Relaxed surfaces of La3MgN (Pm-3m)

Miller indices refer to the conventional cell with roughly a = 5.1 Å. A slab's termination, or an adsorbate's site, needn't be the most stable one. Unless it was free, the lattice is the bulk crystal's, which may come from another functional.

A (100) slab (9 La, 3 Mg and 3 N atoms), relaxed in r2SCAN+rVV10 with the first 5 atoms held:
15
Lattice="5.1619 0 0 0 5.1619 0 0 0 28.5449" pbc="T T F"
Mg 0 0 12.982
La 2.581 2.581 12.982
La 2.581 0 15.563
La 0 2.581 15.563
N 2.581 2.581 15.563
La 2.581 2.581 8.018
Mg 0 0 8.166
N 2.581 2.581 10.292
La 2.581 0 10.465
La 0 2.581 10.465
La 2.581 2.581 18.14
Mg 0 0 18.207
N 2.581 2.581 20.593
La 2.581 0 20.834
La 0 2.581 20.834

A (111) slab (30 La, 10 Mg and 10 N atoms), relaxed in r2SCAN+rVV10:
50
Lattice="7.3001 0 0 0 12.6441 0 0 0 30.5413" pbc="T T F"
La 1.897 1.131 9.304
La 5.403 1.131 9.304
La 0 10.452 9.266
La 1.733 7.382 9.442
La 5.567 7.382 9.442
Mg 3.65 10.495 9.436
La 3.65 4.15 9.504
Mg 0 4.257 9.497
N 0 0.014 9.656
N 3.65 2.214 10.821
N 0 8.326 10.765
Mg 0 0.004 11.939
La 3.65 0.043 12.294
Mg 3.65 6.318 12.28
La 1.847 9.435 12.292
La 5.453 9.435 12.292
La 1.83 3.228 12.379
La 5.47 3.228 12.379
La 0 6.282 12.403
N 3.65 10.521 13.735
N 0 4.228 13.88
La 1.817 11.601 15.155
La 5.483 11.601 15.155
La 0 2.107 15.271
Mg 3.65 2.107 15.271
Mg 0 8.429 15.271
La 3.65 8.429 15.271
La 1.817 5.258 15.386
La 5.483 5.258 15.386
N 0 12.631 16.661
N 3.65 6.338 16.806
La 0 10.577 18.138
La 1.83 0.987 18.162
La 5.47 0.987 18.162
La 3.65 4.171 18.248
La 1.847 7.424 18.249
La 5.453 7.424 18.249
Mg 3.65 10.541 18.261
Mg 0 4.21 18.603
N 3.65 2.001 19.72
N 0 8.533 19.776
N 0 4.201 20.886
La 3.65 0.065 21.038
Mg 0 12.602 21.045
Mg 3.65 6.364 21.105
La 1.733 9.477 21.099
La 5.567 9.477 21.099
La 1.897 3.084 21.237
La 5.403 3.084 21.237
La 0 6.407 21.275

A (221) slab (18 La, 6 Mg and 6 N atoms), relaxed in r2SCAN+rVV10 with the first 10 atoms held:
30
Lattice="7.3001 0 0 3.65 10.9501 0 0 0 25.1036" pbc="T T F"
Mg 3.65 8.517 11.261
La 7.3 8.517 11.261
N 3.65 0 12.122
La 1.825 5.475 12.122
La 5.475 5.475 12.122
La 3.65 2.433 12.982
Mg 7.3 2.433 12.982
N 3.65 4.867 13.842
La 5.475 10.342 13.842
La 9.125 10.342 13.842
La 3.65 10.447 7.577
Mg 7.3 9.664 8.029
La 5.59 6.684 8.765
La 9.011 6.684 8.765
N 7.3 1.129 8.88
La 7.3 3.523 9.359
Mg 3.65 3.749 9.669
N 7.3 6.088 10.279
La 1.876 0.615 10.489
La 5.424 0.615 10.489
La 3.65 7.326 14.358
Mg 7.3 7.317 14.629
N 3.65 9.604 15.674
La 1.879 4.43 15.768
La 5.421 4.43 15.768
Mg 3.65 1.012 16.326
N 7.3 3.427 16.406
La 7.3 1.227 16.614
La 5.371 8.86 17.059
La 9.229 8.86 17.059

A (211) slab (18 La, 6 Mg and 6 N atoms), relaxed in r2SCAN+rVV10:
30
Lattice="7.3001 0 0 0 8.9408 0 0 0 28.2841" pbc="T T F"
La 5.938 8.436 7.861
La 3.504 2.919 8.966
Mg 7.173 2.872 9.008
N 7.146 7.358 9.175
La 1.915 6.157 9.55
La 5.571 5.767 10.222
N 3.483 4.393 10.665
Mg 3.775 8.889 10.964
La 0.131 0.057 11.109
La 5.412 2.849 12.044
La 1.726 3.155 12.083
La 3.485 6.003 13.044
N 0.006 1.557 13.143
Mg 7.26 5.983 13.151
La 1.876 0.083 14.123
La 5.526 8.858 14.162
Mg 3.61 2.958 15.133
N 3.656 7.384 15.141
La 7.135 2.938 15.24
La 5.376 5.786 16.201
La 1.762 6.092 16.241
La 3.781 8.884 17.175
Mg 0.125 0.052 17.32
N 7.133 4.548 17.619
La 1.92 3.174 18.062
La 5.565 2.784 18.734
N 3.496 1.583 19.109
La 7.154 6.022 19.318
Mg 3.523 6.069 19.276
La 2.287 0.505 20.423

A (221) slab (36 La, 12 Mg and 12 N atoms), relaxed in r2SCAN+rVV10 with the first 24 atoms held:
60
Lattice="7.3001 0 0 0 21.9003 0 0 0 25.9639" pbc="T T F"
La 0 8.517 11.261
Mg 3.65 8.517 11.261
Mg 0 19.467 11.261
La 3.65 19.467 11.261
N 3.65 0 12.122
La 1.825 5.475 12.122
La 5.475 5.475 12.122
N 0 10.95 12.122
La 1.825 16.425 12.122
La 5.475 16.425 12.122
Mg 0 2.433 12.982
La 3.65 2.433 12.982
La 0 13.384 12.982
Mg 3.65 13.384 12.982
N 3.65 4.867 13.842
La 1.825 10.342 13.842
La 5.475 10.342 13.842
N 0 15.817 13.842
La 1.825 21.292 13.842
La 5.475 21.292 13.842
Mg 0 7.3 14.703
La 3.65 7.3 14.703
La 0 18.25 14.703
Mg 3.65 18.25 14.703
La 0 21.432 7.568
Mg 3.65 20.641 8.038
La 1.734 6.801 8.839
La 5.566 6.801 8.839
La 1.903 17.705 8.795
La 5.397 17.705 8.795
N 0 1.152 8.885
La 0 3.581 9.321
La 3.65 14.578 9.365
Mg 3.65 3.835 9.641
N 3.65 12.373 9.576
Mg 0 14.725 9.644
N 0 6.081 10.247
La 1.769 11.396 10.197
La 5.531 11.396 10.197
N 3.65 17.071 10.29
La 1.874 0.65 10.487
La 5.426 0.65 10.487
La 1.776 15.167 15.477
La 5.524 15.167 15.477
N 3.65 9.736 15.717
N 0 20.646 15.674
La 1.881 4.421 15.766
La 5.419 4.421 15.766
Mg 3.65 1.092 16.32
Mg 0 11.981 16.323
N 0 3.444 16.388
La 0 1.239 16.599
La 3.65 12.236 16.643
La 1.916 9.016 17.125
La 5.384 9.016 17.125
N 3.65 14.665 17.079
La 1.747 20.012 17.169
La 5.553 20.012 17.169
Mg 0 17.077 17.926
La 3.65 16.285 18.396

A (111) slab (15 La, 5 Mg and 5 N atoms), relaxed in r2SCAN+rVV10 with the first 10 atoms held:
25
Lattice="7.3001 0 0 3.65 6.3221 0 0 0 29.0511" pbc="T T F"
N 7.3 4.215 12.29
Mg 0 0 13.781
La 3.65 0 13.781
La 1.825 3.161 13.781
La 5.475 3.161 13.781
N 3.65 2.107 15.271
La 1.825 1.054 16.761
La 5.475 1.054 16.761
La 3.65 4.215 16.761
Mg 7.3 4.215 16.761
La 1.709 0.987 7.852
La 5.591 0.987 7.852
Mg 7.3 4.215 7.934
La 3.65 4.349 7.852
N 0 0 9.289
Mg 3.65 2.107 10.711
La 7.3 2.118 10.815
La 5.484 5.263 10.815
La 9.116 5.263 10.815
N 0 0 18.23
N 7.3 4.215 19.121
Mg 3.65 2.107 19.65
La 7.3 2.051 19.683
La 5.426 5.297 19.683
La 9.174 5.297 19.683

A (311) slab (42 La, 14 Mg and 14 N atoms), relaxed in r2SCAN+rVV10:
70
Lattice="12.6441 0 0 -4.2147 13.9786 0 0 0 26.5347" pbc="T T F"
La 7.883 0.35 8.475
La 7.496 3.876 8.629
La 5.915 7.608 8.558
La 5.451 10.954 8.593
La 1.065 4.143 8.785
La -0.946 11.188 8.785
Mg 2.219 0.658 8.904
Mg 0.112 7.665 8.918
N 5.317 13.048 9.275
N 6.526 2.145 9.511
N 4.381 8.891 9.471
La 4.285 3.209 10.062
La 2.193 10.155 10.093
La 7.324 13.87 10.145
La 3.142 6.678 10.226
La 9.592 6.748 10.209
Mg 8.437 10.118 10.184
Mg 10.544 3.237 10.278
La 0.907 13.743 10.409
N 2.103 4.403 10.802
N 0 11.423 10.848
Mg 4.329 12.723 11.396
Mg 6.35 5.703 11.61
La 1.112 2.204 11.741
La -1.01 9.23 11.741
La 7.472 2.185 11.82
La 0.008 5.681 11.756
La 5.292 9.146 11.808
La -2.193 12.618 11.792
N 10.446 6.968 12.348
N 8.37 13.956 12.427
Mg 2.109 8.23 13.222
La 8.373 8.25 13.191
Mg 4.213 1.301 13.313
La 10.593 1.281 13.343
La 3.161 4.765 13.267
La 9.483 4.765 13.267
La 1.054 11.755 13.267
La 7.376 11.755 13.267
N 6.382 9.554 14.108
N 8.52 2.563 14.187
La 1.03 0.385 14.727
La -1.15 7.346 14.715
La 4.3 10.892 14.743
La 7.332 0.301 14.793
La 6.314 3.85 14.779
La 5.21 7.326 14.794
Mg -0.028 3.828 14.925
Mg -2.222 10.787 15.139
N 4.22 5.128 15.733
N 2.107 12.086 15.686
La 1.2 9.767 16.125
La 9.374 2.783 16.325
La 3.18 2.852 16.309
Mg 8.423 6.294 16.256
La 7.428 9.639 16.39
La -0.086 13.354 16.442
Mg 6.314 13.392 16.351
La 2.037 6.322 16.473
N -0.204 7.386 17.024
N 1.941 0.64 17.063
N 9.435 10.462 17.26
Mg 6.211 1.866 17.616
Mg 4.103 8.873 17.631
La 5.258 5.388 17.75
La 3.054 12.322 17.749
La -1.174 5.655 17.906
La -3.343 12.556 17.941
La 0.407 1.923 17.977
La -1.561 9.181 18.06

A (311) slab (21 La, 7 Mg and 7 N atoms), relaxed in r2SCAN+rVV10 with the first 15 atoms held:
35
Lattice="7.3001 0 0 3.65 12.1058 0 0 0 27.3129" pbc="T T F"
N 7.3 6.603 11.711
La 1.825 4.952 12.489
La 5.475 4.952 12.489
La 3.65 11.005 12.489
Mg 7.3 11.005 12.489
N 3.65 3.302 13.267
La 1.825 1.651 14.046
La 5.475 1.651 14.046
Mg 3.65 7.704 14.046
La 7.3 7.704 14.046
N 0 0 14.824
La 3.65 4.402 15.602
Mg 7.3 4.402 15.602
La 5.475 10.455 15.602
La 9.125 10.455 15.602
La 3.65 8.884 8.028
Mg 7.3 9.031 8.194
La 5.344 11.608 9.39
La 9.256 11.608 9.39
La 7.3 5.655 9.575
Mg 3.65 5.713 9.666
N 3.65 9.983 10.118
Mg 7.3 2.225 11.009
La 5.464 8.332 10.995
La 9.136 8.332 10.995
La 3.65 2.37 11.086
N 7.3 8.632 16.277
Mg 3.65 1.267 17.082
La 7.3 1.049 17.239
La 5.464 7.36 17.286
La 9.137 7.36 17.286
N 3.65 5.668 17.686
N 7.3 2.97 18.438
La 1.885 4.058 18.74
La 5.415 4.058 18.74
